Relaxed surfaces of W2P2O11 (Pnma)

Miller indices refer to the conventional cell with roughly a = 15.8 Å, b = 6.3 Å, c = 8.0 Å. A slab's termination, or an adsorbate's site, needn't be the most stable one. Unless it was free, the lattice is the bulk crystal's, which may come from another functional.

A (101) slab (88 O, 16 P and 16 W atoms), relaxed in r2SCAN:
120
Lattice="6.2556 0 0 0 17.7552 0 0 0 30.3969" pbc="T T F"
O 1.564 11.595 7.077
O 4.692 6.206 8.49
O 1.564 3.159 8.564
O 4.692 1.756 8.681
O 3.474 10.946 8.689
O 5.91 10.946 8.689
W 1.564 11.25 8.723
O 1.564 15.187 8.66
P 4.692 10.649 9.567
O 1.564 12.742 9.637
W 4.692 7.21 9.825
O 0.337 7.44 9.806
O 2.791 7.44 9.806
O 4.692 9.138 9.824
O 1.564 9.597 9.968
P 4.692 2.14 10.101
W 1.564 3.283 10.252
W 1.564 14.76 10.287
P 1.564 8.131 10.428
O 3.474 14.546 10.479
O 5.909 14.546 10.479
O 1.564 1.054 10.624
O 3.475 3.008 10.561
O 5.908 3.008 10.561
O 1.564 4.987 10.555
O 4.692 11.471 10.814
O 4.692 0.905 11.066
O 1.564 16.383 11.146
P 4.692 14.651 11.447
O 4.692 6.397 11.482
P 1.564 0.106 11.752
O 1.564 7.968 11.924
O 1.564 13.713 12.103
O 4.692 16.02 12.08
O 4.692 13.527 12.462
O 1.564 2.888 12.557
O 0.353 0.099 12.698
O 2.775 0.099 12.698
O 4.692 9.745 12.773
O 0.35 11.639 12.836
O 2.778 11.639 12.836
W 4.692 0.128 12.901
W 4.692 11.435 12.927
P 4.692 6.266 13.061
P 1.564 12.58 13.084
O 4.692 4.811 13.307
O 1.564 5.259 13.396
O 4.692 1.95 13.527
O 3.483 7.062 13.577
O 5.901 7.062 13.577
P 1.564 3.764 13.747
W 1.564 7.227 13.841
O 1.564 15.725 14.147
O 1.564 8.792 14.498
O 1.564 13.036 14.521
O 4.692 17.294 14.504
O 0.342 3.499 14.683
O 2.786 3.499 14.683
W 4.692 3.261 14.811
O 4.692 11.611 14.76
O 1.564 6.497 15.637
W 1.564 14.847 15.586
O 3.469 14.609 15.714
O 5.914 14.609 15.714
O 1.564 0.815 15.893
O 4.692 5.072 15.876
O 4.692 9.316 15.899
O 4.692 2.383 16.25
W 4.692 10.881 16.556
P 4.692 14.344 16.65
O 0.355 11.046 16.82
O 2.773 11.046 16.82
O 1.564 16.158 16.87
O 4.692 12.849 17.001
O 1.564 13.297 17.09
P 4.692 5.529 17.313
P 1.564 11.842 17.336
W 1.564 0.225 17.496
W 1.564 6.674 17.47
O 3.478 6.469 17.561
O 5.905 6.469 17.561
O 1.564 8.363 17.624
O 3.481 0.254 17.699
O 5.903 0.254 17.699
O 4.692 15.22 17.84
O 1.564 4.581 17.935
O 1.564 2.089 18.317
O 4.692 4.396 18.294
O 4.692 10.141 18.473
P 4.692 0.247 18.645
P 1.564 3.457 18.949
O 1.564 11.712 18.915
O 4.692 1.725 19.251
O 1.564 17.204 19.331
O 1.564 6.638 19.582
O 4.692 13.121 19.842
O 0.348 15.1 19.836
O 2.78 15.1 19.836
O 4.692 17.054 19.773
O 0.346 3.563 19.918
O 2.781 3.563 19.918
P 4.692 9.978 19.969
W 4.692 3.349 20.11
W 4.692 14.825 20.145
P 1.564 15.968 20.296
O 4.692 8.511 20.429
O 1.564 8.971 20.573
O 3.464 10.668 20.591
O 5.919 10.668 20.591
W 1.564 10.898 20.571
O 4.692 5.367 20.759
P 1.564 7.46 20.83
O 4.692 2.921 21.737
W 4.692 6.858 21.674
O 0.346 7.163 21.707
O 2.782 7.163 21.707
O 1.564 16.352 21.716
O 4.692 14.95 21.832
O 1.564 11.902 21.907
O 4.692 6.513 23.32

A (100) slab (44 O, 8 P and 8 W atoms), relaxed in r2SCAN:
60
Lattice="6.2556 0 0 0 8.0189 0 0 0 30.9581" pbc="T T F"
O 1.564 2.749 7.243
O 4.692 7.336 7.953
O 3.425 1.43 8.606
O 5.958 1.43 8.606
W 1.564 1.866 8.679
P 4.692 0.459 8.853
O 1.564 5.687 9.242
O 1.564 0.246 9.991
O 1.564 3.077 10.021
O 4.692 0.158 10.366
W 1.564 4.894 10.722
O 3.471 4.699 10.872
O 5.913 4.699 10.872
O 4.692 2.561 11.302
P 1.564 0.049 11.475
P 4.692 4.059 11.591
O 1.564 6.555 11.774
O 0.363 0.695 12.176
O 2.765 0.695 12.176
W 4.692 0.794 12.322
O 1.564 4.165 12.76
O 4.692 4.368 13.049
O 4.692 7.061 13.02
O 4.692 1.655 13.782
P 1.564 4.75 14.152
O 0.348 5.67 14.409
O 2.78 5.67 14.409
W 4.692 5.916 14.531
O 1.564 3.638 15.193
O 1.564 0.882 15.259
O 4.692 7.137 15.699
O 4.692 4.381 15.765
W 1.564 2.103 16.427
O 3.475 2.349 16.549
O 5.908 2.349 16.549
P 4.692 3.269 16.806
O 1.564 6.364 17.176
O 1.564 0.958 17.938
O 1.564 3.651 17.909
O 4.692 3.854 18.198
W 1.564 7.225 18.636
O 3.491 7.324 18.782
O 5.893 7.324 18.782
O 4.692 1.464 19.184
P 1.564 3.96 19.367
P 4.692 7.97 19.483
O 1.564 5.458 19.656
O 0.343 3.319 20.086
O 2.785 3.319 20.086
W 4.692 3.125 20.236
O 1.564 7.861 20.592
O 4.692 4.942 20.937
O 4.692 7.773 20.967
O 4.692 2.332 21.716
P 1.564 7.56 22.105
W 4.692 6.153 22.279
O 0.297 6.589 22.352
O 2.83 6.589 22.352
O 1.564 0.683 23.005
O 4.692 5.27 23.715

A (010) slab (88 O, 16 P and 16 W atoms), relaxed in r2SCAN:
120
Lattice="8.0189 0 0 0 15.8412 0 0 0 26.5553" pbc="T T F"
O 5.685 7.324 7.201
O 6.343 15.245 7.201
O 4.738 2.949 7.276
O 7.291 10.87 7.276
O 0.151 5.327 7.462
O 3.858 13.247 7.462
O 2.513 0.898 7.604
O 1.497 8.819 7.604
O 0.175 2.831 8.025
O 3.835 10.751 8.025
O 4.07 5.666 8.307
O 7.959 13.586 8.307
P 4.881 7.083 8.379
P 7.148 15.003 8.379
P 7.82 4.334 8.455
P 4.208 12.254 8.455
O 0.216 0.222 8.706
W 1.512 1.677 8.701
W 4.437 3.866 8.65
O 3.794 8.143 8.706
W 2.497 9.598 8.701
W 7.591 11.786 8.65
O 2.667 3.197 8.852
O 6.325 4.246 8.903
O 1.342 11.118 8.852
O 5.703 12.166 8.903
O 5.676 6.944 9.73
O 6.352 14.864 9.73
O 0.567 4.493 9.83
O 3.442 12.414 9.83
O 4.592 3.15 10.483
O 7.436 11.071 10.483
O 1.755 1.244 10.554
O 2.255 9.164 10.554
O 7.74 0.239 11.64
O 4.376 5.402 11.562
O 1.603 6.262 11.634
W 5.879 6.968 11.626
O 4.288 8.16 11.64
O 7.652 13.323 11.562
O 2.407 14.183 11.634
W 6.149 14.889 11.626
O 4.954 0.237 11.696
P 4.032 3.948 11.702
W 0.776 4.792 11.69
O 7.032 5.48 11.688
O 7.075 8.158 11.696
P 7.996 11.868 11.702
W 3.234 12.713 11.69
O 4.996 13.4 11.688
P 0.753 1.351 11.771
O 0.094 2.706 11.781
O 2.504 3.767 11.762
P 3.256 9.272 11.771
O 3.916 10.627 11.781
O 1.505 11.687 11.762
O 4.66 3.27 12.932
O 7.369 11.19 12.932
O 1.624 1.079 13.001
O 2.386 9 13.001
O 0.65 4.651 13.624
O 5.633 6.841 13.555
O 3.359 12.571 13.624
O 6.395 14.762 13.555
O 6.514 4.154 14.793
O 4.103 5.214 14.775
P 4.763 6.569 14.784
O 5.514 12.074 14.793
O 7.925 13.135 14.775
P 7.266 14.49 14.784
W 1.869 0.952 14.929
O 5.612 1.658 14.921
O 3.023 2.441 14.868
W 4.785 3.129 14.865
P 0.023 3.973 14.853
O 0.944 7.683 14.859
O 3.73 7.681 14.916
W 2.14 8.873 14.929
O 6.416 9.579 14.921
O 0.987 10.361 14.868
W 7.243 11.049 14.865
P 3.987 11.893 14.853
O 0.279 15.602 14.916
O 3.065 15.604 14.859
O 0.367 2.519 14.993
O 3.643 10.439 14.993
O 5.764 6.677 16.001
O 6.264 14.597 16.001
O 0.583 4.771 16.072
O 3.427 12.691 16.072
O 4.577 3.427 16.725
O 7.452 11.348 16.725
O 1.667 0.977 16.826
O 2.343 8.898 16.826
O 2.316 3.675 17.652
O 6.677 4.723 17.703
O 1.694 11.596 17.652
O 5.352 12.644 17.703
O 4.225 7.698 17.849
O 7.803 15.619 17.849
W 0.428 4.055 17.905
W 5.522 6.244 17.854
W 3.582 11.976 17.905
W 6.506 14.164 17.854
P 3.811 3.587 18.1
P 0.199 11.508 18.1
P 0.871 0.838 18.177
O 0.06 2.255 18.249
P 3.138 8.759 18.177
O 3.949 10.176 18.249
O 4.184 5.09 18.531
O 7.844 13.011 18.531
O 6.522 7.022 18.952
O 5.506 14.943 18.952
O 4.161 2.594 19.094
O 7.868 10.515 19.094
O 0.728 4.971 19.279
O 3.281 12.892 19.279
O 1.676 0.596 19.355
O 2.334 8.517 19.355

A (001) slab (88 O, 16 P and 16 W atoms), relaxed in r2SCAN:
120
Lattice="6.2556 0 0 0 15.8412 0 0 0 33.0273" pbc="T T F"
O 4.692 0.384 7.259
O 1.564 5.893 8.405
W 4.692 0.777 8.891
O 0.346 1.006 8.915
O 2.781 1.006 8.915
O 1.564 11.572 9.277
O 3.476 4.639 9.606
O 5.908 4.639 9.606
W 1.564 4.871 9.737
P 1.564 1.339 9.812
O 4.692 2.507 9.764
O 4.692 10.087 9.843
O 1.564 2.861 10.048
O 4.692 15.196 10.003
P 4.692 3.963 10.247
P 1.564 11.771 10.722
O 4.692 12.924 10.795
O 1.564 0.511 11.045
O 1.564 13.325 11.109
O 1.564 5.777 11.251
W 4.692 10.782 11.389
P 4.692 14.276 11.358
O 1.564 8.382 11.479
O 0.344 11.209 11.525
O 2.784 11.209 11.525
O 4.692 4.114 11.733
O 3.488 14.797 12.151
O 5.895 14.797 12.151
O 4.692 9.436 12.464
W 1.564 14.74 12.463
O 4.692 1.674 12.668
W 1.564 7.231 12.699
O 3.463 6.964 12.846
O 5.92 6.964 12.846
O 4.692 12.183 13.312
W 4.692 3.088 13.595
O 0.349 3.336 13.597
O 2.779 3.336 13.597
O 1.564 0.101 13.688
P 4.692 6.633 13.732
O 1.564 13.365 13.737
O 1.564 5.508 13.92
P 1.564 4.048 14.247
O 4.692 5.188 14.166
O 1.564 8.303 14.243
P 4.692 11.889 14.76
O 4.692 7.572 14.945
O 1.564 10.711 14.867
O 4.692 10.419 15.138
O 4.692 2.412 15.282
O 4.692 15.632 15.319
P 1.564 9.325 15.408
O 3.465 12.566 15.473
O 5.919 12.566 15.473
W 1.564 12.777 15.524
O 1.564 3.79 15.742
O 0.348 8.971 16.282
O 2.78 8.971 16.282
W 4.692 8.843 16.449
O 1.564 14.249 16.354
W 4.692 0.922 16.578
O 0.348 1.05 16.745
O 2.78 1.05 16.745
O 1.564 6.329 16.673
O 1.564 11.71 17.285
W 1.564 4.857 17.503
P 1.564 1.404 17.619
O 3.465 4.646 17.555
O 5.919 4.646 17.555
O 4.692 7.712 17.709
O 4.692 10.333 17.746
O 4.692 2.499 17.89
O 4.692 15.493 18.082
O 1.564 2.79 18.16
P 4.692 3.969 18.268
O 1.564 0.383 18.785
P 1.564 11.968 18.78
O 4.692 13.109 18.861
O 1.564 13.428 19.108
O 1.564 5.445 19.29
O 1.564 8.022 19.339
P 4.692 14.554 19.296
W 4.692 11.009 19.433
O 0.349 11.256 19.43
O 2.779 11.256 19.43
O 4.692 4.262 19.716
O 3.463 14.884 20.181
O 5.92 14.884 20.181
W 1.564 15.152 20.328
O 4.692 9.594 20.359
O 4.692 1.516 20.563
W 1.564 6.819 20.564
O 3.488 6.876 20.876
O 5.895 6.876 20.876
O 4.692 12.035 21.295
O 1.564 0.461 21.548
O 0.344 3.288 21.503
O 2.784 3.288 21.503
W 4.692 2.862 21.638
P 4.692 6.355 21.669
O 1.564 13.698 21.776
O 1.564 5.405 21.918
O 1.564 8.431 21.982
O 4.692 5.003 22.232
P 1.564 3.85 22.305
P 4.692 11.884 22.781
O 4.692 7.275 23.025
O 1.564 10.781 22.98
O 4.692 2.167 23.184
P 1.564 9.26 23.215
O 4.692 10.427 23.264
W 1.564 12.792 23.291
O 3.476 12.559 23.421
O 5.908 12.559 23.421
O 1.564 3.651 23.75
W 4.692 8.698 24.137
O 0.346 8.927 24.112
O 2.781 8.927 24.112
O 1.564 13.814 24.622
O 4.692 8.305 25.768
